Relaxed structures from a DFT study of Cu on Ga's site at the As core of the 90° Shockley partial in GaAs (F-43m)

They can include metastable forms and reference structures, such as a clean host or a free molecule. Learned potentials proposed many of the starting structures, and made any amorphous part.

The defect in the dipole's cell (As288CuGa287, charge -2), relaxed in r2SCAN:
576
Lattice="19.6274 -19.6999 0.0151 21.968 19.6999 -0.0305 0 0 16.0337" pbc="T T T"
Ga 22.714 -15.997 0.01
As 22.62 -13.539 0.007
Ga 17.986 -12.718 0.01
As 17.965 -10.254 0.007
As 10.979 -10.249 0.021
Ga 20.284 -9.436 0.006
As 20.324 -6.977 0.006
As 27.211 -6.981 -0.001
Ga 22.642 -6.151 0.002
Ga 29.517 -6.174 0.016
Ga 8.595 -6.113 0.017
Ga 15.702 -6.139 0
As 8.503 -3.656 0.017
As 22.768 -3.692 0.001
As 29.594 -3.722 0.007
Ga 3.807 -2.864 0.014
Ga 18.192 -2.868 0.001
As 18.535 -0.424 0.001
Ga 1.101 0.413 0.021
As 21.145 2.868 -0.004
As 14.359 3.002 -0.009
Ga 30.618 3.623 0.026
Ga 23.48 3.702 -0.008
Ga 37.713 3.692 -0.017
Ga 16.642 3.751 0
As 30.596 6.117 0.033
As 16.711 6.186 0.005
As 23.587 6.159 -0.003
Ga 19.006 6.99 -0.002
Ga 25.921 6.971 -0.001
Ga 32.934 6.956 -0.009
As 12.133 9.414 -0.014
As 19.024 9.435 0.002
As 25.95 9.435 -0.002
Ga 14.428 10.216 0.025
Ga 21.322 10.263 -0.007
Ga 28.275 10.264 0.009
As 21.28 12.717 -0.01
As 28.246 12.73 -0.006
Ga 16.685 13.47 -0.008
Ga 23.582 13.543 -0.013
As 23.472 15.998 -0.022
Ga 18.84 16.799 -0.021
As 3.445 -0.414 0.078
Ga 7.907 0.4 0.057
As 14.4 12.65 0.064
Ga 31.904 -2.923 0.215
Ga 13.888 0.619 0.27
As 32.473 -0.541 0.645
Ga 11.643 0.611 1.302
As 34.728 -0.624 1.746
Ga 12.178 -6.048 1.943
As 12.241 -3.565 1.851
As 28.81 -0.469 1.94
Ga 24.336 0.421 1.927
As 10.968 2.933 1.895
Ga 8.701 7.016 1.944
As 16.967 -16.822 2.004
Ga 19.269 -15.992 2.013
As 19.163 -13.536 2.01
As 26.043 -13.504 1.988
Ga 14.458 -12.754 2.011
Ga 21.468 -12.717 2.009
As 14.463 -10.266 2.008
As 21.437 -10.261 2.007
As 28.306 -10.254 1.988
Ga 30.616 -9.497 2
Ga 9.817 -9.387 2.028
Ga 16.795 -9.436 2.013
Ga 23.739 -9.431 2.006
As 30.609 -7.073 2.006
As 16.839 -6.966 2.019
As 23.772 -6.98 2.005
As 9.829 -6.893 2.017
Ga 19.176 -6.153 2.012
Ga 26.078 -6.168 1.998
As 5.024 -3.667 2.026
As 19.307 -3.693 2.017
As 26.176 -3.714 1.994
Ga 35.107 -3.031 2.01
Ga 21.647 -2.858 2.001
Ga 28.484 -2.919 1.999
Ga 14.685 -2.807 1.979
As 21.975 -0.411 1.986
Ga 17.502 0.41 2.031
Ga 39.261 0.422 1.965
As 4.234 2.873 1.998
As 17.718 2.868 2.004
As 24.642 2.87 1.986
Ga 34.131 3.546 1.99
Ga 20.023 3.696 2.003
Ga 27.024 3.659 1.985
Ga 6.488 3.755 1.96
Ga 13.211 3.822 1.969
As 27.093 6.135 1.999
As 34.095 6.062 1.987
As 13.27 6.24 2.001
As 20.131 6.151 2.002
Ga 29.441 6.95 2.036
Ga 15.575 6.988 2.009
Ga 22.441 6.983 2.001
As 15.58 9.421 2.024
As 22.474 9.442 2
As 29.461 9.44 2.016
Ga 17.871 10.24 2.008
Ga 24.79 10.269 2
As 17.831 12.684 2.006
As 24.761 12.731 1.995
Ga 20.113 13.524 1.996
Ga 27.079 13.572 2.001
As 20.004 15.975 1.982
Ga 22.28 16.815 1.98
As 21.955 19.272 1.985
Ga 32.895 -6.284 2.113
Ga 7.344 -2.789 2.064
As 15.211 -0.398 2.06
Ga 4.646 0.424 2.065
As 31.696 2.757 2.112
As 32.853 -3.863 2.229
As 7.03 -0.336 2.202
Ga 31.097 0.337 2.425
As 11.755 -0.359 3.632
Ga 11.191 -2.748 3.912
As 38.077 -0.431 3.919
Ga 27.664 0.4 3.893
Ga 35.682 0.395 3.857
Ga 9.856 3.805 3.924
As 9.845 6.236 3.941
As 20.432 -16.825 4.016
Ga 22.723 -15.996 4.02
As 15.668 -13.55 4.012
As 22.614 -13.544 4.014
Ga 17.989 -12.724 4.013
Ga 24.905 -12.72 4.007
As 10.98 -10.265 4.025
As 17.968 -10.262 4.012
As 24.864 -10.274 4.008
Ga 27.16 -9.472 3.997
Ga 13.302 -9.391 4.003
Ga 20.286 -9.443 4.011
As 20.328 -6.984 4.01
As 27.161 -7.04 4.005
As 13.323 -6.899 3.983
Ga 29.472 -6.322 4.009
Ga 22.642 -6.153 4.006
Ga 15.679 -6.11 4.02
Ga 8.674 -5.999 4.027
As 29.462 -3.91 3.998
As 36.238 -3.775 4.032
As 22.765 -3.698 4.002
As 15.778 -3.643 4.03
As 8.7 -3.49 4.031
Ga 3.782 -2.875 4.018
Ga 25.084 -2.874 3.995
Ga 18.162 -2.85 4.018
As 3.442 -0.42 4.017
As 25.356 -0.421 3.971
Ga 1.122 0.419 3.994
Ga 14.053 0.397 4.047
Ga 20.875 0.418 4.021
As 28.157 2.827 4.02
As 35.405 2.846 3.986
As 14.284 2.871 3.957
As 21.158 2.869 4.003
As 7.572 3 3.989
Ga 16.581 3.684 4.001
Ga 23.494 3.698 3.994
Ga 37.738 3.687 3.974
As 16.681 6.138 4.011
As 23.6 6.161 4
Ga 32.941 6.936 4
Ga 12.136 7.022 4.003
Ga 18.983 6.959 4.005
Ga 25.934 6.982 3.999
As 12.128 9.447 4.009
As 19.012 9.41 4.007
As 25.972 9.456 4
Ga 14.44 10.199 4.038
Ga 21.31 10.249 4.004
Ga 28.303 10.305 4.01
As 21.272 12.704 3.999
As 28.306 12.79 4
Ga 16.689 13.481 4.02
Ga 23.572 13.532 3.996
As 23.456 15.986 3.986
Ga 18.848 16.818 3.98
As 18.523 -0.407 4.076
Ga 30.588 3.598 4.112
As 30.596 6.093 4.068
As 14.421 12.624 4.077
Ga 31.677 -3.035 4.236
Ga 8.07 0.611 4.288
As 31.149 -0.637 4.773
Ga 10.308 0.603 5.326
As 28.847 -0.62 5.771
As 34.782 -0.482 5.925
Ga 39.246 0.414 5.927
As 10.939 2.926 5.905
As 16.951 -16.828 6.015
Ga 19.261 -16.001 6.019
As 19.155 -13.543 6.021
As 26.042 -13.502 6.025
Ga 14.501 -12.711 6.018
Ga 21.462 -12.725 6.02
As 21.429 -10.268 6.018
As 28.308 -10.257 6.002
As 14.481 -10.238 6.005
Ga 30.61 -9.476 6.03
Ga 9.818 -9.396 6.029
Ga 16.811 -9.427 6.015
Ga 23.731 -9.443 6.01
As 16.853 -6.966 6.01
As 23.756 -6.994 6.013
As 30.604 -7.049 6.038
As 9.828 -6.901 6.028
Ga 19.187 -6.153 6.013
Ga 26.062 -6.2 6.011
Ga 12.174 -6.052 6.007
As 26.13 -3.755 6.012
As 4.999 -3.696 6.014
As 19.318 -3.698 6.008
As 12.228 -3.564 6.005
Ga 28.433 -3.025 5.989
Ga 21.656 -2.865 6.009
Ga 35.078 -2.945 6.016
Ga 7.305 -2.808 6.013
As 21.99 -0.419 6.016
Ga 24.313 0.434 5.996
As 4.229 2.878 6.013
As 17.695 2.864 6.011
As 24.626 2.88 6.007
Ga 13.23 3.716 5.97
Ga 20.016 3.684 6.004
Ga 26.99 3.691 6
Ga 34.233 3.674 6.034
Ga 6.494 3.758 6.019
As 20.125 6.143 6.008
As 34.149 6.144 6.009
As 13.256 6.165 5.991
As 27.082 6.156 6.012
Ga 8.707 7.006 5.963
Ga 15.555 6.96 6.018
Ga 22.438 6.972 6.003
Ga 29.429 6.966 6.046
As 15.574 9.399 6.039
As 22.471 9.431 6.005
As 29.457 9.449 6.021
Ga 17.87 10.219 6.012
Ga 24.786 10.255 6.003
As 17.84 12.662 6.011
As 24.752 12.715 5.998
Ga 20.116 13.528 6.002
Ga 27.066 13.551 5.996
As 20.006 15.984 5.989
Ga 22.286 16.825 5.99
As 21.976 19.285 5.967
Ga 32.902 -6.284 6.093
Ga 14.64 -2.78 6.056
As 6.75 -0.398 6.093
Ga 4.469 0.415 6.054
Ga 17.324 0.419 6.071
As 31.906 2.815 6.149
As 32.865 -3.856 6.172
As 14.93 -0.33 6.197
Ga 32.549 0.425 6.468
As 10.198 -0.384 7.636
Ga 10.814 -2.772 7.912
As 25.505 -0.421 7.942
Ga 27.907 0.41 7.91
Ga 35.92 0.379 7.893
Ga 9.87 3.774 7.926
As 20.424 -16.826 8.027
Ga 22.715 -15.997 8.027
As 15.672 -13.537 8.028
As 22.619 -13.539 8.024
Ga 17.992 -12.715 8.028
Ga 24.902 -12.678 8.017
As 10.979 -10.256 8.038
As 17.965 -10.253 8.025
As 24.878 -10.234 8.017
Ga 13.311 -9.419 8.015
Ga 20.285 -9.436 8.023
Ga 27.183 -9.432 8.006
As 20.323 -6.977 8.023
As 27.204 -6.986 8.017
As 13.353 -6.943 7.99
Ga 22.642 -6.152 8.02
Ga 29.51 -6.191 8.038
Ga 8.595 -6.113 8.033
Ga 15.702 -6.141 8.017
As 36.226 -3.796 8.006
As 8.503 -3.656 8.033
As 15.831 -3.684 8.012
As 22.766 -3.693 8.018
As 29.567 -3.737 8.035
Ga 3.809 -2.864 8.03
Ga 18.192 -2.869 8.017
Ga 25.088 -2.862 8.013
As 18.534 -0.425 8.016
As 38.225 -0.439 7.966
Ga 1.107 0.415 8.037
Ga 20.856 0.419 7.999
As 35.436 2.819 8.025
As 7.627 2.881 7.999
As 21.144 2.868 8.012
As 28.191 2.853 7.985
As 14.358 3.002 8.008
Ga 23.479 3.703 8.01
Ga 37.744 3.7 8.007
Ga 16.642 3.75 8.017
As 30.601 6.1 8.047
As 9.839 6.207 7.962
As 16.711 6.185 8.023
As 23.585 6.16 8.013
Ga 32.939 6.948 8.021
Ga 12.138 6.984 7.993
Ga 19.007 6.988 8.014
Ga 25.918 6.972 8.018
As 12.133 9.414 8.004
As 19.025 9.433 8.019
As 25.949 9.436 8.014
Ga 14.43 10.21 8.043
Ga 21.322 10.262 8.01
Ga 28.275 10.265 8.024
As 21.282 12.716 8.006
As 28.246 12.73 8.008
Ga 16.687 13.466 8.007
Ga 23.584 13.542 8.003
As 23.475 15.997 7.994
Ga 18.846 16.797 7.996
As 3.449 -0.413 8.094
Ga 7.908 0.4 8.074
Ga 30.603 3.606 8.116
As 14.403 12.645 8.087
Ga 31.884 -3.008 8.239
Ga 13.888 0.619 8.287
As 32.425 -0.619 8.754
Ga 11.643 0.611 9.319
As 34.72 -0.613 9.777
As 12.241 -3.565 9.868
As 10.968 2.933 9.912
As 16.97 -16.821 10.034
Ga 19.272 -15.99 10.034
As 19.164 -13.536 10.03
As 26.043 -13.504 10.005
Ga 14.46 -12.754 10.036
Ga 21.468 -12.717 10.027
As 14.463 -10.266 10.027
As 21.437 -10.261 10.024
As 28.306 -10.255 10.006
Ga 30.615 -9.499 10.019
Ga 9.818 -9.387 10.046
Ga 16.795 -9.437 10.032
Ga 23.739 -9.432 10.024
As 30.608 -7.075 10.028
As 16.839 -6.966 10.036
As 23.77 -6.981 10.022
As 9.829 -6.893 10.032
Ga 19.176 -6.154 10.029
Ga 26.077 -6.169 10.02
Ga 12.178 -6.048 9.96
As 5.024 -3.667 10.043
As 19.306 -3.693 10.034
As 26.172 -3.716 10.016
Ga 35.099 -3.034 10.026
Ga 21.645 -2.859 10.02
Ga 28.479 -2.925 10.043
Ga 14.685 -2.807 9.996
As 28.801 -0.475 9.971
As 21.97 -0.411 10.001
Ga 17.503 0.41 10.048
Ga 24.327 0.424 9.95
Ga 39.272 0.425 9.99
As 4.234 2.873 10.016
As 17.717 2.868 10.021
As 24.641 2.872 10.003
Ga 34.135 3.546 10.041
Ga 20.023 3.695 10.02
Ga 27.022 3.663 10.022
Ga 6.488 3.755 9.977
Ga 13.211 3.822 9.986
As 27.092 6.138 10.015
As 34.096 6.062 10.017
As 13.269 6.24 10.019
As 20.131 6.151 10.02
Ga 8.701 7.015 9.962
Ga 15.575 6.987 10.028
Ga 22.441 6.983 10.019
As 15.58 9.421 10.044
As 22.474 9.442 10.017
As 29.462 9.439 10.026
Ga 17.872 10.239 10.023
Ga 24.79 10.269 10.017
As 17.832 12.683 10.022
As 24.762 12.731 10.012
Ga 20.115 13.522 10.011
Ga 27.079 13.572 10.017
As 20.007 15.973 9.998
Ga 22.283 16.815 9.995
As 21.962 19.271 9.997
Ga 32.893 -6.287 10.135
Ga 7.345 -2.789 10.08
As 15.211 -0.398 10.077
Ga 4.647 0.424 10.082
Ga 29.442 6.949 10.057
As 7.032 -0.335 10.219
As 31.699 2.756 10.169
As 32.848 -3.866 10.269
Ga 31.055 0.35 10.552
As 11.755 -0.358 11.649
Ga 11.191 -2.747 11.929
As 38.084 -0.437 11.926
Ga 27.656 0.404 11.928
Ga 9.856 3.805 11.941
As 20.432 -16.826 12.036
Ga 22.723 -15.996 12.038
As 15.666 -13.553 12.035
As 22.614 -13.545 12.031
Ga 17.985 -12.726 12.032
Ga 24.905 -12.72 12.025
As 10.981 -10.259 12.042
As 17.967 -10.264 12.03
As 24.865 -10.274 12.025
Ga 27.161 -9.47 12.015
Ga 13.301 -9.387 12.022
Ga 20.285 -9.443 12.028
As 20.327 -6.985 12.027
As 27.164 -7.039 12.023
As 13.323 -6.896 11.999
Ga 29.473 -6.31 12.031
Ga 22.641 -6.153 12.025
Ga 15.68 -6.109 12.038
Ga 8.674 -5.998 12.043
As 29.484 -3.902 12.025
As 36.238 -3.776 12.046
As 22.764 -3.698 12.02
As 15.778 -3.642 12.047
As 8.7 -3.489 12.047
Ga 3.782 -2.876 12.035
Ga 25.083 -2.872 12.017
Ga 18.162 -2.849 12.035
As 3.443 -0.421 12.034
As 25.35 -0.42 11.986
Ga 1.122 0.418 12.012
Ga 20.875 0.418 12.041
Ga 35.684 0.379 11.965
As 28.168 2.831 12.038
As 35.391 2.833 12.031
As 14.284 2.871 11.974
As 21.157 2.869 12.02
As 7.572 3 12.007
Ga 16.581 3.684 12.019
Ga 23.493 3.698 12.013
Ga 37.717 3.681 12
As 16.682 6.138 12.029
As 9.845 6.236 11.958
As 23.601 6.162 12.017
Ga 32.936 6.943 12.031
Ga 12.136 7.023 12.02
Ga 18.983 6.96 12.022
Ga 25.935 6.983 12.019
As 12.129 9.448 12.027
As 19.012 9.411 12.024
As 25.972 9.457 12.017
Ga 21.31 10.249 12.021
Ga 28.303 10.305 12.025
As 21.271 12.703 12.016
As 28.306 12.79 12.015
Ga 16.687 13.485 12.032
Ga 23.571 13.532 12.012
As 23.455 15.986 12.003
Ga 18.848 16.815 11.994
As 18.524 -0.407 12.093
Ga 14.054 0.397 12.064
As 30.592 6.108 12.078
Ga 14.438 10.206 12.057
As 14.419 12.63 12.101
Ga 30.614 3.618 12.2
Ga 31.673 -2.939 12.261
Ga 8.069 0.611 12.306
As 31.258 -0.558 12.88
Ga 10.308 0.602 13.343
As 28.869 -0.62 13.767
As 34.689 -0.502 13.947
Ga 39.241 0.406 13.947
As 10.939 2.926 13.922
As 16.945 -16.834 14.034
Ga 19.253 -16.005 14.037
As 19.153 -13.546 14.038
As 26.042 -13.502 14.042
Ga 14.487 -12.71 14.035
Ga 21.46 -12.726 14.037
As 21.428 -10.27 14.035
As 28.309 -10.255 14.019
As 14.481 -10.236 14.022
Ga 30.61 -9.47 14.047
Ga 9.818 -9.391 14.046
Ga 16.81 -9.426 14.032
Ga 23.73 -9.443 14.027
As 16.854 -6.965 14.027
As 23.756 -6.994 14.03
As 9.828 -6.897 14.045
Ga 19.187 -6.153 14.03
Ga 26.062 -6.197 14.028
Ga 12.174 -6.05 14.024
As 26.136 -3.756 14.028
As 4.999 -3.697 14.031
As 19.318 -3.697 14.026
As 12.228 -3.562 14.022
Ga 28.435 -3.008 14.004
Ga 21.656 -2.864 14.027
Ga 35.091 -2.908 14.027
Ga 7.304 -2.808 14.031
As 21.992 -0.419 14.035
Ga 24.316 0.432 14.017
As 4.23 2.878 14.03
As 17.696 2.864 14.029
As 24.626 2.879 14.024
Ga 13.231 3.716 13.987
Ga 20.016 3.684 14.021
Ga 26.992 3.687 14.016
Ga 6.494 3.758 14.036
As 20.125 6.144 14.026
As 34.145 6.137 14.027
As 13.256 6.165 14.008
As 27.085 6.155 14.029
Ga 8.707 7.007 13.98
Ga 15.555 6.962 14.034
Ga 22.439 6.972 14.021
As 22.471 9.432 14.023
As 29.456 9.457 14.037
Ga 17.868 10.223 14.028
Ga 24.787 10.255 14.021
As 17.837 12.665 14.026
As 24.751 12.715 14.015
Ga 20.113 13.529 14.018
Ga 27.066 13.549 14.013
As 20.004 15.983 14.006
Ga 22.282 16.824 14.006
As 21.975 19.283 13.982
As 30.608 -7.045 14.055
Ga 32.896 -6.248 14.111
Ga 14.64 -2.779 14.074
As 6.749 -0.399 14.111
Ga 4.467 0.414 14.072
Ga 17.326 0.419 14.089
Ga 34.135 3.649 14.053
Ga 29.431 6.977 14.062
As 15.574 9.402 14.055
As 32.87 -3.829 14.182
As 14.931 -0.33 14.214
As 31.861 2.73 14.155
Cu 32.59 0.472 14.516
As 10.198 -0.384 15.653
Ga 10.814 -2.772 15.929
Ga 27.932 0.403 15.881
Ga 35.894 0.354 15.857
Ga 9.871 3.774 15.942
As 20.424 -16.827 16.042
As 15.668 -13.541 16.04
Ga 24.902 -12.676 16.033
As 24.879 -10.233 16.033
Ga 13.311 -9.416 16.03
Ga 27.185 -9.427 16.022
As 13.354 -6.941 16.007
As 36.224 -3.799 16.018
As 15.832 -3.682 16.029
Ga 25.091 -2.857 16.024
As 25.518 -0.419 15.959
As 38.215 -0.442 15.982
Ga 20.859 0.419 16.018
As 35.414 2.803 16.015
As 7.627 2.881 16.016
As 28.198 2.852 15.995
As 9.839 6.208 15.978
Ga 12.137 6.986 16.009
